Relaxed surfaces of CsLi4AlSAs2 (Cmce)

Miller indices refer to the conventional cell with roughly a = 12.0 Å, b = 40.9 Å, c = 6.0 Å. A slab's termination, or an adsorbate's site, needn't be the most stable one. Unless it was free, the lattice is the bulk crystal's, which may come from another functional.

A (010) slab (8 Al, 16 As, 8 Cs, 32 Li and 8 S atoms), relaxed in r2SCAN+rVV10:
72
Lattice="5.989 0 0 0 11.9156 0 0 0 34.3409" pbc="T T F"
Cs 1.705 0 8.138
Cs 1.289 5.958 8.138
Cs 4.492 2.979 8.167
Cs 4.492 8.937 8.167
As 4.721 0 9.933
As 4.262 5.958 9.933
As 1.497 2.979 9.955
As 1.497 8.937 9.955
Li 3.022 1.4 11.378
Al 0.026 1.559 11.38
Al 2.969 4.399 11.38
Li 5.961 4.558 11.378
Li 5.961 7.358 11.378
Al 2.969 7.517 11.38
Al 0.026 10.357 11.38
Li 3.022 10.516 11.378
As 1.339 0 12.809
As 4.492 2.979 12.793
As 1.655 5.958 12.809
As 4.492 8.937 12.793
Li 2.952 1.484 14.354
Li 5.919 1.48 14.425
Li 0.043 4.474 14.354
Li 3.064 4.478 14.425
Li 0.043 7.442 14.354
Li 3.064 7.438 14.425
Li 2.952 10.432 14.354
Li 5.919 10.436 14.425
S 4.456 0 15.793
S 1.497 2.979 15.772
S 4.527 5.958 15.793
S 1.497 8.937 15.772
Li 0 1.489 17.17
Li 2.995 1.493 17.17
Li 0 4.465 17.17
Li 2.995 4.469 17.17
Li 2.995 7.447 17.17
Li 0 7.451 17.17
Li 0 10.427 17.17
Li 2.995 10.423 17.17
S 1.533 0 18.547
S 1.462 5.958 18.547
S 4.492 2.979 18.568
S 4.492 8.937 18.568
Li 0.07 1.48 19.916
Li 2.925 4.478 19.916
Li 2.925 7.438 19.916
Li 0.07 10.436 19.916
Li 3.037 1.484 19.987
Li 5.946 4.474 19.987
Li 5.946 7.442 19.987
Li 3.037 10.432 19.987
As 4.65 0 21.532
As 1.497 2.979 21.548
As 4.334 5.958 21.532
As 1.497 8.937 21.548
Li 2.967 1.4 22.963
Al 5.963 1.559 22.961
Al 3.02 4.399 22.961
Li 0.028 4.558 22.963
Li 0.028 7.358 22.963
Al 3.02 7.517 22.961
Al 5.963 10.357 22.961
Li 2.967 10.516 22.963
As 1.268 0 24.407
As 4.492 2.979 24.386
As 1.727 5.958 24.407
As 4.492 8.937 24.386
Cs 4.284 0 26.203
Cs 1.497 2.979 26.174
Cs 4.7 5.958 26.203
Cs 1.497 8.937 26.174

A (010) slab (16 Al, 32 As, 16 Cs, 64 Li and 16 S atoms), relaxed in r2SCAN+rVV10 with the first 80 atoms held:
144
Lattice="5.989 0 0 0 11.9156 0 0 0 54.9495" pbc="T T F"
Li 0 1.489 17.17
Li 2.995 1.493 17.17
Li 0 4.465 17.17
Li 2.995 4.469 17.17
Li 2.995 7.447 17.17
Li 0 7.451 17.17
Li 0 10.427 17.17
Li 2.995 10.423 17.17
S 1.532 0 18.547
S 1.462 5.958 18.547
S 4.492 2.979 18.568
S 4.492 8.937 18.568
Li 0.068 1.48 19.915
Li 2.927 4.478 19.915
Li 2.927 7.438 19.915
Li 0.068 10.435 19.915
Li 3.036 1.484 19.986
Li 5.948 4.474 19.986
Li 5.948 7.441 19.986
Li 3.036 10.432 19.986
As 4.647 0 21.532
As 1.497 2.979 21.547
As 4.337 5.958 21.532
As 1.497 8.937 21.547
Li 2.962 1.399 22.96
Al 5.96 1.56 22.957
Al 3.023 4.398 22.957
Li 0.032 4.559 22.96
Li 0.032 7.357 22.96
Al 3.023 7.518 22.957
Al 5.96 10.356 22.957
Li 2.962 10.516 22.96
As 1.258 0 24.408
As 4.492 2.979 24.386
As 1.736 5.958 24.408
As 4.492 8.937 24.386
Cs 1.497 2.979 26.13
Cs 1.497 8.937 26.13
Cs 4.255 0 26.151
Cs 4.728 5.958 26.151
Cs 1.261 0 28.799
Cs 4.492 2.979 28.819
Cs 1.734 5.958 28.799
Cs 4.492 8.937 28.819
As 4.253 0 30.542
As 4.731 5.958 30.542
As 1.497 2.979 30.563
As 1.497 8.937 30.563
Li 5.957 1.399 31.989
Al 2.966 1.56 31.992
Al 0.029 4.398 31.992
Li 3.027 4.559 31.989
Li 3.027 7.357 31.989
Al 0.029 7.518 31.992
Al 2.966 10.356 31.992
Li 5.957 10.516 31.989
As 1.652 0 33.418
As 4.492 2.979 33.403
As 1.342 5.958 33.418
As 4.492 8.937 33.403
Li 0.041 1.484 34.964
Li 3.062 1.48 35.034
Li 2.953 4.474 34.964
Li 5.921 4.478 35.034
Li 2.953 7.441 34.964
Li 5.921 7.438 35.034
Li 0.041 10.432 34.964
Li 3.062 10.435 35.034
S 4.527 0 36.402
S 1.497 2.979 36.381
S 4.457 5.958 36.402
S 1.497 8.937 36.381
Li 0 1.493 37.779
Li 2.995 1.489 37.779
Li 0 4.469 37.779
Li 2.995 4.465 37.779
Li 0 7.447 37.779
Li 2.995 7.451 37.779
Li 0 10.423 37.779
Li 2.995 10.427 37.779
Cs 1.705 0 8.138
Cs 1.289 5.958 8.138
Cs 4.492 2.979 8.167
Cs 4.492 8.937 8.167
As 4.721 0 9.933
As 4.262 5.958 9.933
As 1.497 2.979 9.955
As 1.497 8.937 9.955
Li 3.022 1.4 11.378
Al 0.026 1.559 11.38
Al 2.969 4.399 11.38
Li 5.961 4.558 11.378
Li 5.961 7.358 11.378
Al 2.969 7.517 11.38
Al 0.026 10.357 11.38
Li 3.022 10.516 11.378
As 1.339 0 12.809
As 4.492 2.979 12.793
As 1.655 5.958 12.809
As 4.492 8.937 12.793
Li 2.952 1.484 14.354
Li 5.919 1.48 14.425
Li 0.043 4.474 14.354
Li 3.064 4.478 14.425
Li 0.043 7.442 14.354
Li 3.064 7.438 14.425
Li 2.952 10.432 14.354
Li 5.919 10.436 14.425
S 4.456 0 15.793
S 1.497 2.979 15.772
S 4.527 5.958 15.793
S 1.497 8.937 15.772
S 1.462 0 39.156
S 4.492 2.979 39.177
S 1.533 5.958 39.156
S 4.492 8.937 39.177
Li 2.925 1.48 40.525
Li 0.07 4.478 40.525
Li 0.07 7.438 40.525
Li 2.925 10.436 40.525
Li 5.946 1.484 40.596
Li 3.037 4.474 40.596
Li 3.037 7.442 40.596
Li 5.946 10.432 40.596
As 4.334 0 42.141
As 4.65 5.958 42.141
As 1.497 2.979 42.156
As 1.497 8.937 42.156
Li 0.028 1.4 43.572
Al 3.02 1.559 43.569
Al 5.963 4.399 43.569
Li 2.967 4.558 43.572
Li 2.967 7.358 43.572
Al 5.963 7.517 43.569
Al 3.02 10.357 43.569
Li 0.028 10.516 43.572
As 1.727 0 45.016
As 4.492 2.979 44.995
As 1.268 5.958 45.016
As 4.492 8.937 44.995
Cs 4.7 0 46.811
Cs 1.497 2.979 46.783
Cs 4.284 5.958 46.811
Cs 1.497 8.937 46.783
